Relaxed structures from a DFT study of Ni(CH2CHCH2)(CH2CHCH) adsorbed on Ni-terminated δ-Ni2Si(100) (axes b < a < c)

They can include metastable forms and reference structures, such as a clean host or a free molecule. Learned potentials proposed many of the starting structures, and made any amorphous part.

A slab (C6H9Ni49Si24), relaxed in rev-vdW-DF2 with the first 32 atoms held:
88
Lattice="10.2355 0 0 -0.551 10.2207 0 0 0 22.5" pbc="T T F"
Ni 0.311 1.679 6
Ni 7.85 4.234 6
Ni 5.154 6.789 6
Ni 2.457 9.344 6
Ni 4.737 0.949 6.646
Ni 2.041 3.504 6.646
Ni 9.58 6.059 6.646
Ni 6.883 8.614 6.646
Si 9.008 0.055 6.872
Si 6.311 2.61 6.872
Si 3.615 5.165 6.872
Si 0.918 7.72 6.872
Si 2.542 1.332 7.232
Si -0.155 3.887 7.232
Si 7.384 6.443 7.232
Si 4.687 8.998 7.232
Ni 8.507 2.226 7.459
Ni 5.81 4.782 7.459
Ni 3.114 7.337 7.459
Ni 0.417 9.892 7.459
Ni 6.777 0.401 8.104
Ni 4.081 2.956 8.104
Ni 1.384 5.511 8.104
Ni 8.923 8.067 8.104
Ni 0.762 2.154 8.508
Ni 8.3 4.709 8.508
Ni 5.604 7.264 8.508
Ni 2.907 9.819 8.508
Ni 9.268 0.329 9.154
Ni 6.571 2.884 9.154
Ni 3.874 5.439 9.154
Ni 1.178 7.994 9.154
Si 4.989 1.221 9.292
Si 9.842 6.325 9.332
Si 7.143 8.882 9.338
Si 2.301 3.781 9.366
Si 0.657 10.161 9.69
Si 8.75 2.463 9.796
Si 6.042 5.037 9.795
Si 3.341 7.582 9.791
Ni 2.77 1.593 9.923
Ni 0.084 4.125 9.945
Ni 7.637 6.703 9.922
Ni 4.923 9.24 9.935
Ni 4.478 3.422 10.543
Ni 1.826 5.929 10.53
Ni 7.182 0.837 10.559
Ni 9.417 8.578 10.597
Ni 7.897 4.273 11.047
Ni 2.329 9.366 11.024
Ni 0.366 1.575 11.111
Ni 5.214 6.869 11.056
Ni 4.703 0.901 11.483
Ni 2.03 3.455 11.612
Ni 9.561 6.054 11.563
Ni 6.896 8.61 11.58
Si 6.269 2.561 12.099
Si 0.883 7.674 12.116
Si 8.458 10.219 12.115
Si 2.517 1.307 12.239
Ni 8.498 2.2 12.241
Ni 5.792 4.786 12.215
Ni 3.105 7.309 12.217
Si -0.165 3.873 12.274
Si 3.541 5.073 12.289
Si 7.401 6.456 12.257
Si 4.713 8.987 12.292
Ni 0.446 9.849 12.815
Ni 1.338 5.496 12.88
Ni 6.779 0.403 12.952
Ni 4.153 2.847 12.95
Ni 8.956 8.067 12.987
Ni 2.902 9.751 13.429
C 4.756 9.841 14.225
C 4.984 2.171 14.633
C 5.761 0.906 14.675
C -0.339 9.089 14.652
H 5.139 8.999 14.824
C 0.803 9.952 14.888
H -0.187 8.044 14.976
H 8.943 9.526 14.974
H 1.134 0.791 15.068
H 3.989 2.06 15.111
H 5.535 2.996 15.106
C 2.123 9.512 15.251
H 6.527 0.881 15.468
H 2.251 8.444 15.466
H 2.684 10.17 15.923

A slab (C6H9Ni49Si24), relaxed in rev-vdW-DF2 with the first 32 atoms held:
88
Lattice="10.2355 0 0 -0.551 10.2207 0 0 0 22.5" pbc="T T F"
Ni 0.311 1.679 6
Ni 7.85 4.234 6
Ni 5.154 6.789 6
Ni 2.457 9.344 6
Ni 4.737 0.949 6.646
Ni 2.041 3.504 6.646
Ni 9.58 6.059 6.646
Ni 6.883 8.614 6.646
Si 9.008 0.055 6.872
Si 6.311 2.61 6.872
Si 3.615 5.165 6.872
Si 0.918 7.72 6.872
Si 2.542 1.332 7.232
Si -0.155 3.887 7.232
Si 7.384 6.443 7.232
Si 4.687 8.998 7.232
Ni 8.507 2.226 7.459
Ni 5.81 4.782 7.459
Ni 3.114 7.337 7.459
Ni 0.417 9.892 7.459
Ni 6.777 0.401 8.104
Ni 4.081 2.956 8.104
Ni 1.384 5.511 8.104
Ni 8.923 8.067 8.104
Ni 0.762 2.154 8.508
Ni 8.3 4.709 8.508
Ni 5.604 7.264 8.508
Ni 2.907 9.819 8.508
Ni 9.268 0.329 9.154
Ni 6.571 2.884 9.154
Ni 3.874 5.439 9.154
Ni 1.178 7.994 9.154
Si 5.005 1.218 9.326
Si 2.292 3.784 9.313
Si 7.145 8.88 9.329
Si 9.836 6.333 9.36
Si 8.756 2.496 9.683
Si 6.055 5.007 9.81
Si 3.349 7.601 9.783
Si 0.644 10.14 9.788
Ni 2.788 1.587 9.896
Ni 0.075 4.147 9.942
Ni 7.613 6.68 9.937
Ni 4.941 9.265 9.928
Ni 1.786 5.985 10.522
Ni 9.359 8.474 10.524
Ni 7.28 0.915 10.598
Ni 4.482 3.398 10.591
Ni 0.194 1.715 11.042
Ni 7.909 4.084 11.135
Ni 5.188 6.81 11.055
Ni 2.52 9.444 11.053
Ni 2.03 3.448 11.528
Ni 4.768 0.985 11.573
Ni 9.515 6.011 11.599
Ni 6.843 8.607 11.56
Si 6.352 2.548 12.137
Si 3.561 5.13 12.06
Si 8.405 10.217 12.099
Si 2.556 1.293 12.201
Ni 3.076 7.351 12.208
Ni 0.378 9.858 12.191
Si -0.165 3.857 12.277
Ni 5.789 4.739 12.255
Si 7.34 6.424 12.27
Si 0.82 7.646 12.292
Si 4.689 9.025 12.255
Ni 1.37 5.473 12.84
Ni 8.585 2.161 12.861
Ni 8.851 8.044 12.874
Ni 6.822 0.404 12.993
Ni 4.096 2.936 13.059
Ni 0.845 2.076 13.489
C 2.672 1.666 14.237
H 2.868 0.618 14.525
H 2.638 4.491 14.593
C 7.809 1.37 14.682
C 3.563 3.951 14.831
C 8.948 2.236 14.926
H 7.967 0.323 14.991
H 6.854 1.798 15.016
C 3.545 2.552 14.959
H 8.728 3.295 15.111
C 0.03 1.794 15.293
H 4.317 4.532 15.364
H 0.149 0.728 15.524
H 4.316 2.083 15.585
H 0.592 2.457 15.96

A slab (C6H9Ni49Si24), relaxed in rev-vdW-DF2 with the first 32 atoms held:
88
Lattice="10.2355 0 0 -0.551 10.2207 0 0 0 22.5" pbc="T T F"
Ni 0.311 1.679 6
Ni 7.85 4.234 6
Ni 5.154 6.789 6
Ni 2.457 9.344 6
Ni 4.737 0.949 6.646
Ni 2.041 3.504 6.646
Ni 9.58 6.059 6.646
Ni 6.883 8.614 6.646
Si 9.008 0.055 6.872
Si 6.311 2.61 6.872
Si 3.615 5.165 6.872
Si 0.918 7.72 6.872
Si 2.542 1.332 7.232
Si -0.155 3.887 7.232
Si 7.384 6.443 7.232
Si 4.687 8.998 7.232
Ni 8.507 2.226 7.459
Ni 5.81 4.782 7.459
Ni 3.114 7.337 7.459
Ni 0.417 9.892 7.459
Ni 6.777 0.401 8.104
Ni 4.081 2.956 8.104
Ni 1.384 5.511 8.104
Ni 8.923 8.067 8.104
Ni 0.762 2.154 8.508
Ni 8.3 4.709 8.508
Ni 5.604 7.264 8.508
Ni 2.907 9.819 8.508
Ni 9.268 0.329 9.154
Ni 6.571 2.884 9.154
Ni 3.874 5.439 9.154
Ni 1.178 7.994 9.154
Si 4.988 1.221 9.294
Si 9.839 6.321 9.326
Si 7.138 8.883 9.343
Si 2.3 3.778 9.361
Si 0.657 10.154 9.721
Si 8.748 2.468 9.789
Si 6.039 5.036 9.793
Si 3.35 7.582 9.779
Ni 2.772 1.594 9.926
Ni 0.085 4.125 9.95
Ni 7.629 6.7 9.923
Ni 4.919 9.245 9.949
Ni 4.478 3.429 10.543
Ni 1.838 5.928 10.522
Ni 7.185 0.839 10.554
Ni 9.383 8.56 10.574
Ni 7.884 4.275 11.045
Ni 2.39 9.383 11.021
Ni 0.368 1.615 11.091
Ni 5.214 6.862 11.056
Ni 4.708 0.926 11.489
Ni 2.039 3.463 11.612
Ni 9.546 6.04 11.557
Ni 6.873 8.609 11.586
Si 0.882 7.64 12.019
Si 8.997 0.001 12.091
Si 6.27 2.57 12.102
Ni 8.497 2.205 12.231
Ni 5.792 4.794 12.225
Ni 3.106 7.322 12.208
Si 2.522 1.322 12.251
Si -0.163 3.871 12.281
Si 3.542 5.089 12.283
Si 7.4 6.464 12.269
Si 4.686 9.014 12.309
Ni 0.443 9.813 12.61
Ni 6.793 0.409 12.943
Ni 1.335 5.501 12.871
Ni 4.157 2.874 12.959
Ni 8.959 8.066 12.973
Ni 2.851 9.768 13.49
C 4.753 9.884 14.213
C -0.159 9.294 14.474
C 5.077 2.233 14.604
C 5.797 0.939 14.657
H 9.371 8.443 14.745
H 5.118 9.042 14.824
H 10.216 0.014 14.865
H 1.481 7.936 14.87
C 1.214 9 14.862
H 4.076 2.179 15.082
H 5.665 3.041 15.06
H 6.563 0.893 15.449
C 2.149 9.902 15.4
H 2.386 0.711 15.603
H 2.936 9.514 16.048

A slab (C6H9Ni49Si24), relaxed in rev-vdW-DF2 with the first 32 atoms held:
88
Lattice="10.2355 0 0 -0.551 10.2207 0 0 0 22.5" pbc="T T F"
Ni 0.311 1.679 6
Ni 7.85 4.234 6
Ni 5.154 6.789 6
Ni 2.457 9.344 6
Ni 4.737 0.949 6.646
Ni 2.041 3.504 6.646
Ni 9.58 6.059 6.646
Ni 6.883 8.614 6.646
Si 9.008 0.055 6.872
Si 6.311 2.61 6.872
Si 3.615 5.165 6.872
Si 0.918 7.72 6.872
Si 2.542 1.332 7.232
Si -0.155 3.887 7.232
Si 7.384 6.443 7.232
Si 4.687 8.998 7.232
Ni 8.507 2.226 7.459
Ni 5.81 4.782 7.459
Ni 3.114 7.337 7.459
Ni 0.417 9.892 7.459
Ni 6.777 0.401 8.104
Ni 4.081 2.956 8.104
Ni 1.384 5.511 8.104
Ni 8.923 8.067 8.104
Ni 0.762 2.154 8.508
Ni 8.3 4.709 8.508
Ni 5.604 7.264 8.508
Ni 2.907 9.819 8.508
Ni 9.268 0.329 9.154
Ni 6.571 2.884 9.154
Ni 3.874 5.439 9.154
Ni 1.178 7.994 9.154
Si 4.987 1.23 9.318
Si 9.839 6.322 9.328
Si 7.147 8.884 9.329
Si 2.295 3.775 9.356
Si 0.664 10.156 9.716
Si 8.747 2.458 9.803
Si 6.042 5.046 9.782
Si 3.35 7.582 9.776
Ni 2.774 1.594 9.943
Ni 0.075 4.124 9.939
Ni 7.631 6.707 9.93
Ni 4.932 9.258 9.906
Ni 4.48 3.436 10.525
Ni 1.828 5.917 10.515
Ni 7.18 0.848 10.588
Ni 9.398 8.563 10.578
Ni 2.401 9.392 11.025
Ni 0.365 1.584 11.106
Ni 7.877 4.262 11.05
Ni 5.223 6.89 11.053
Ni 4.732 0.914 11.538
Ni 1.987 3.465 11.599
Ni 9.529 6.04 11.558
Ni 6.898 8.656 11.576
Si 0.868 7.631 12.028
Si 9.032 0.005 12.107
Si 6.259 2.587 12.065
Ni 8.483 2.196 12.248
Ni 5.776 4.806 12.214
Ni 3.076 7.308 12.176
Si 4.682 8.974 12.213
Si 2.538 1.317 12.283
Si -0.193 3.868 12.276
Si 3.52 5.101 12.291
Si 7.388 6.485 12.27
Ni 0.478 9.807 12.634
Ni 4.071 2.934 12.853
Ni 1.312 5.493 12.871
Ni 8.972 8.069 12.981
Ni 6.8 0.398 13.056
Ni 2.93 9.726 13.519
C 4.819 9.323 14.213
H 5.013 8.277 14.511
C -0.095 9.315 14.502
H 5.315 1.927 14.591
C 6.243 1.392 14.831
H 9.446 8.462 14.773
H 0.037 0.035 14.886
H 1.554 7.973 14.933
C 1.282 9.036 14.899
C 5.681 10.213 14.946
H 6.989 1.973 15.375
C 2.21 9.955 15.421
H 2.454 0.774 15.574
H 6.449 9.744 15.576
H 2.993 9.589 16.086

A slab (C6H9Ni49Si24), relaxed in rev-vdW-DF2 with the first 32 atoms held:
88
Lattice="10.2355 0 0 -0.551 10.2207 0 0 0 22.5" pbc="T T F"
Ni 0.311 1.679 6
Ni 7.85 4.234 6
Ni 5.154 6.789 6
Ni 2.457 9.344 6
Ni 4.737 0.949 6.646
Ni 2.041 3.504 6.646
Ni 9.58 6.059 6.646
Ni 6.883 8.614 6.646
Si 9.008 0.055 6.872
Si 6.311 2.61 6.872
Si 3.615 5.165 6.872
Si 0.918 7.72 6.872
Si 2.542 1.332 7.232
Si -0.155 3.887 7.232
Si 7.384 6.443 7.232
Si 4.687 8.998 7.232
Ni 8.507 2.226 7.459
Ni 5.81 4.782 7.459
Ni 3.114 7.337 7.459
Ni 0.417 9.892 7.459
Ni 6.777 0.401 8.104
Ni 4.081 2.956 8.104
Ni 1.384 5.511 8.104
Ni 8.923 8.067 8.104
Ni 0.762 2.154 8.508
Ni 8.3 4.709 8.508
Ni 5.604 7.264 8.508
Ni 2.907 9.819 8.508
Ni 9.268 0.329 9.154
Ni 6.571 2.884 9.154
Ni 3.874 5.439 9.154
Ni 1.178 7.994 9.154
Si 2.292 3.757 9.299
Si 9.832 6.332 9.331
Si 4.996 1.212 9.383
Si 7.136 8.897 9.359
Si 3.353 7.616 9.725
Si 8.746 2.482 9.78
Si 6.063 5.038 9.757
Si 0.661 10.133 9.8
Ni 0.084 4.146 9.929
Ni 7.634 6.704 9.919
Ni 2.787 1.571 9.956
Ni 4.926 9.261 9.984
Ni 7.207 0.86 10.534
Ni 4.577 3.372 10.532
Ni 1.78 6.031 10.531
Ni 9.336 8.518 10.601
Ni 0.359 1.74 11.04
Ni 5.118 6.813 10.976
Ni 7.856 4.299 11.054
Ni 2.544 9.294 11.098
Ni 2.037 3.491 11.53
Ni 9.607 6.055 11.592
Ni 6.849 8.558 11.587
Ni 4.694 0.97 11.658
Si 3.575 5.161 11.78
Si 8.976 0.01 12.132
Ni 8.512 2.235 12.218
Si 6.263 2.563 12.185
Si 7.43 6.402 12.224
Si 0.896 7.687 12.159
Ni 0.449 9.919 12.215
Si 2.563 1.41 12.326
Si -0.121 3.91 12.282
Ni 5.779 4.793 12.369
Si 4.671 8.99 12.358
Ni 3.134 7.279 12.564
Ni 6.782 0.397 12.863
Ni 1.479 5.496 12.924
Ni 4.081 3.202 13.008
Ni 8.916 8.078 13.017
Ni 5.606 7.08 13.474
C 4.916 4.734 14.137
C 2.878 6.324 14.344
H 2.114 5.46 14.536
C 4.226 5.846 14.704
H 5.692 4.342 14.816
H 2.55 7.149 14.993
C 9.242 7.888 15.018
C 7.915 8.335 14.969
H 7.747 9.42 14.99
C 6.723 7.508 15.118
H 9.451 6.84 15.249
H -0.201 8.603 15.254
H 6.942 6.505 15.515
H 4.545 6.142 15.714
H 5.942 8.021 15.699
